Relaxed surfaces of Pd25In4Mo3 (Pm-3m)

Miller indices refer to the conventional cell with roughly a = 7.9 Å. A slab's termination, or an adsorbate's site, needn't be the most stable one. Unless it was free, the lattice is the bulk crystal's, which may come from another functional.

A (111) slab (12 In, 9 Mo and 75 Pd atoms), relaxed in r2SCAN with the first 32 atoms held:
96
Lattice="11.1608 0 0 5.5804 9.6655 0 0 0 26.0361" pbc="T T F"
Pd 11.161 1.646 11.846
Pd 7.006 8.842 11.846
Pd 15.315 8.842 11.846
In 2.79 1.611 11.896
Pd 5.58 1.575 11.947
In 8.371 1.611 11.896
Pd 4.155 4.045 11.947
Pd 7.006 4.045 11.947
Pd 9.775 4.043 11.896
Pd 12.547 4.043 11.896
In 5.58 6.444 11.896
Pd 8.389 6.444 11.896
In 11.161 6.444 11.896
Pd 13.932 6.444 11.896
Pd 9.775 8.844 11.896
Pd 12.547 8.844 11.896
Pd 0 0 14.175
Pd 2.852 0 14.175
Mo 5.58 0 14.175
Pd 8.309 0 14.175
Pd 4.195 2.422 14.19
Pd 6.966 2.422 14.19
Pd 1.426 2.47 14.175
Pd 9.735 2.47 14.175
Mo 2.79 4.833 14.175
Pd 5.58 4.822 14.19
Mo 8.371 4.833 14.175
Pd 11.161 4.843 14.16
Pd 4.155 7.196 14.175
Pd 7.006 7.196 14.175
Pd 9.775 7.244 14.16
Pd 12.547 7.244 14.16
In 0 0 7.215
In 5.58 0.026 7.253
In 2.813 4.82 7.253
In 8.348 4.82 7.253
Pd 4.193 2.421 7.427
Pd 6.967 2.421 7.427
Pd 9.786 2.429 7.383
Pd 12.536 2.429 7.383
Pd 5.58 4.823 7.427
Pd 11.161 4.808 7.394
Pd 6.997 7.26 7.383
Pd 9.745 7.261 7.394
Pd 12.577 7.261 7.394
Pd 15.325 7.26 7.383
Pd 8.372 9.642 7.383
Pd 13.95 9.642 7.383
Mo 11.161 3.198 9.519
Mo 8.35 8.066 9.519
Mo 13.971 8.066 9.519
Pd 4.158 0.743 9.637
Pd 7.002 0.743 9.637
Pd 1.373 0.793 9.615
Pd 9.788 0.793 9.615
Pd 2.722 3.23 9.637
Pd 8.439 3.23 9.637
Pd 9.775 5.643 9.628
Pd 12.547 5.643 9.628
Pd 4.144 5.693 9.637
Pd 7.016 5.693 9.637
Pd 11.161 8.044 9.628
Pd 5.58 8.08 9.615
Pd 5.58 3.222 9.691
Pd 1.407 0.812 16.449
Pd 4.211 0.82 16.444
Pd 6.95 0.82 16.444
Pd 9.754 0.812 16.449
Pd 2.815 3.237 16.444
Pd 8.346 3.237 16.444
Pd 4.185 5.609 16.444
Pd 6.976 5.609 16.444
Pd 9.742 5.625 16.4
Pd 12.58 5.625 16.4
Pd 5.58 8.041 16.449
Pd 11.161 8.082 16.4
In 5.58 3.222 16.511
In 11.161 3.234 16.52
In 8.381 8.048 16.52
In 13.94 8.048 16.52
Mo 2.718 1.569 18.477
Mo 8.443 1.569 18.477
Mo 5.58 6.527 18.477
Pd 11.161 6.444 18.668
Pd 5.58 1.642 18.752
Pd 11.161 1.585 18.791
Pd 9.697 3.936 18.75
Pd 12.625 3.936 18.75
Pd 4.212 4.012 18.752
Pd 6.948 4.012 18.752
Pd 8.258 6.43 18.75
Pd 14.064 6.43 18.75
Pd 6.953 8.873 18.791
Pd 15.368 8.873 18.791
Pd 9.721 8.965 18.75
Pd 12.6 8.965 18.75

A (100) slab (8 In, 6 Mo and 50 Pd atoms), relaxed in r2SCAN with the first 32 atoms held:
64
Lattice="7.8919 0 0 0 7.8919 0 0 0 28.3777" pbc="T T F"
Pd 2.016 0 11.179
Pd 5.875 0 11.179
Pd 0 2.016 11.179
Pd 3.946 1.986 11.21
Pd 1.986 3.946 11.21
Pd 5.906 3.946 11.21
Pd 0 5.875 11.179
Pd 3.946 5.906 11.21
Pd 0 0 13.196
In 3.946 0 13.196
Pd 2.016 2.016 13.196
Pd 5.875 2.016 13.196
In 0 3.946 13.196
Mo 3.946 3.946 13.196
Pd 2.016 5.875 13.196
Pd 5.875 5.875 13.196
Pd 2.016 0 15.212
Pd 5.875 0 15.212
Pd 0 2.016 15.212
Pd 3.946 1.986 15.182
Pd 1.986 3.946 15.182
Pd 5.906 3.946 15.182
Pd 0 5.875 15.212
Pd 3.946 5.906 15.182
In 0 0 17.142
Mo 3.946 0 17.142
Pd 1.986 1.986 17.142
Pd 5.906 1.986 17.142
Mo 0 3.946 17.142
In 3.946 3.946 17.142
Pd 1.986 5.906 17.142
Pd 5.906 5.906 17.142
Pd 3.946 1.903 7.338
Pd 1.903 3.946 7.338
Pd 5.989 3.946 7.338
Pd 3.946 5.989 7.338
Pd 2.003 0 7.359
Pd 5.889 0 7.359
Pd 0 2.003 7.359
Pd 0 5.889 7.359
Mo 3.946 0 9.186
Mo 0 3.946 9.186
In 3.946 3.946 9.183
In 0 0 9.251
Pd 1.984 1.984 9.257
Pd 5.908 1.984 9.257
Pd 1.984 5.908 9.257
Pd 5.908 5.908 9.257
Pd 2.01 0 19.101
Pd 5.882 0 19.101
Pd 0 2.01 19.101
Pd 3.946 1.973 19.095
Pd 1.973 3.946 19.095
Pd 5.919 3.946 19.095
Pd 0 5.882 19.101
Pd 3.946 5.919 19.095
Mo 3.946 3.946 20.842
Pd 0 0 21.066
Pd 2.073 2.073 21.072
Pd 5.819 2.073 21.072
Pd 2.073 5.819 21.072
Pd 5.819 5.819 21.072
In 3.946 0 21.184
In 0 3.946 21.184

A (110) slab (8 In, 6 Mo and 50 Pd atoms), relaxed in r2SCAN with the first 32 atoms held:
64
Lattice="7.8919 0 0 0 11.1608 0 0 0 24.3549" pbc="T T F"
Pd 0 5.58 10.019
Pd 0 0 10.142
Pd 3.946 0 10.099
In 0 2.79 10.08
Mo 3.946 2.79 10.08
Pd 3.946 5.58 10.062
In 0 8.371 10.08
Mo 3.946 8.371 10.08
Pd 2.016 4.155 11.445
Pd 5.875 4.155 11.445
Pd 2.016 7.006 11.445
Pd 5.875 7.006 11.445
Pd 1.986 1.386 11.485
Pd 5.906 1.386 11.485
Pd 1.986 9.775 11.485
Pd 5.906 9.775 11.485
Mo 0 0 12.87
In 3.946 0 12.87
Pd 0 2.729 12.87
Pd 3.946 2.772 12.87
Pd 0 5.58 12.87
In 3.946 5.58 12.87
Pd 0 8.432 12.87
Pd 3.946 8.389 12.87
Pd 1.986 1.386 14.256
Pd 5.906 1.386 14.256
Pd 2.016 4.155 14.296
Pd 5.875 4.155 14.296
Pd 2.016 7.006 14.296
Pd 5.875 7.006 14.296
Pd 1.986 9.775 14.256
Pd 5.906 9.775 14.256
In 3.946 5.58 7.228
In 3.946 0 7.308
Pd 0 2.944 7.317
Pd 0 8.217 7.317
Pd 0 0 7.407
Pd 3.946 2.785 7.397
Pd 3.946 8.375 7.397
Mo 0 5.58 7.622
Pd 2.003 4.215 8.601
Pd 5.889 4.215 8.601
Pd 2.003 6.946 8.601
Pd 5.889 6.946 8.601
Pd 1.997 1.416 8.706
Pd 5.895 1.416 8.706
Pd 1.997 9.745 8.706
Pd 5.895 9.745 8.706
Pd 0 0 15.647
Pd 3.946 0 15.587
Mo 3.946 2.848 15.6
Pd 3.946 5.58 15.631
Mo 3.946 8.313 15.6
Pd 0 5.58 15.709
In 0 2.804 15.857
In 0 8.357 15.857
Pd 2.173 1.436 16.962
Pd 5.719 1.436 16.962
Pd 2.151 4.152 16.994
Pd 5.741 4.152 16.994
Pd 2.151 7.009 16.994
Pd 5.741 7.009 16.994
Pd 2.173 9.724 16.962
Pd 5.719 9.724 16.962

A (210) slab (12 In, 9 Mo and 75 Pd atoms), relaxed in r2SCAN with the first 40 atoms held:
96
Lattice="7.8919 0 0 0 17.6467 0 0 0 26.8939" pbc="T T F"
Pd 0 4.431 11.643
Pd 3.946 4.418 11.684
Pd 2.016 8.785 11.721
Pd 5.875 8.785 11.721
Pd 0 13.293 11.721
Pd 3.946 13.253 11.708
Pd 1.986 17.635 11.708
Pd 5.906 17.635 11.708
Pd 2.016 2.628 12.545
Pd 5.875 2.628 12.545
In 0 7.059 12.584
Mo 3.946 7.059 12.584
Pd 2.016 11.49 12.623
Pd 5.875 11.49 12.623
Mo 0 15.882 12.584
In 3.946 15.882 12.584
Pd 0 0.824 13.447
Pd 2.016 5.333 13.447
Pd 5.875 5.333 13.447
Pd 3.946 0.865 13.461
Pd 0 9.686 13.525
Pd 3.946 9.7 13.484
Pd 1.986 14.129 13.461
Pd 5.906 14.129 13.461
Pd 0 3.529 14.349
In 3.946 3.529 14.349
In 0 12.353 14.349
Mo 3.946 12.353 14.349
Pd 1.986 16.759 14.337
Pd 5.906 16.759 14.337
Pd 1.986 7.947 14.36
Pd 5.906 7.947 14.36
Pd 3.946 6.194 15.237
Pd 1.986 10.576 15.237
Pd 5.906 10.576 15.237
Pd 0 15.019 15.173
Pd 3.946 15.006 15.214
Pd 2.016 1.726 15.25
Pd 5.875 1.726 15.25
Pd 0 6.235 15.25
In 3.946 0.001 7.371
Pd 0 17.576 7.483
Pd 0 2.779 8.245
Pd 3.946 2.626 8.255
Pd 2.066 15.8 8.267
Pd 5.825 15.8 8.267
In 3.946 5.32 8.982
In 0 14.068 8.963
Pd 1.995 0.904 9.087
Pd 5.897 0.904 9.087
Mo 3.946 14.226 9.282
Mo 0 5.188 9.367
Pd 2.008 3.586 9.857
Pd 5.884 3.586 9.857
Pd 0 7.798 9.91
Pd 2.057 12.446 9.915
Pd 5.835 12.446 9.915
Pd 3.946 7.878 10.025
Pd 0 16.712 10.038
Pd 3.946 16.774 9.996
Pd 1.994 6.169 10.724
Pd 5.898 6.169 10.724
In 3.946 10.547 10.691
In 0 1.769 10.802
Mo 3.946 1.792 10.779
Pd 0 10.573 10.809
Pd 1.981 14.999 10.851
Pd 5.911 14.999 10.851
Pd 2.048 13.227 16.045
Pd 5.844 13.227 16.045
Mo 3.946 0.046 16.064
Pd 1.966 4.436 16.13
Pd 5.926 4.436 16.13
Mo 0 8.875 16.147
In 3.946 8.86 16.144
In 0 17.602 16.312
Pd 3.946 2.68 16.929
Pd 0 11.448 16.912
Pd 3.946 11.496 16.899
Pd 2.139 15.952 16.923
Pd 5.752 15.952 16.923
Pd 1.966 7.049 16.975
Pd 5.926 7.049 16.975
Pd 0 2.605 17.051
Pd 2.19 0.872 17.809
Pd 5.702 0.872 17.809
Mo 3.946 5.292 17.769
Pd 1.859 9.665 17.798
Pd 6.033 9.665 17.798
In 0 5.168 18.086
Pd 3.946 7.979 18.649
Pd 2.182 3.563 18.694
Pd 5.71 3.563 18.694
Pd 0 7.843 18.652
Pd 2.201 6.14 19.495
Pd 5.69 6.14 19.495
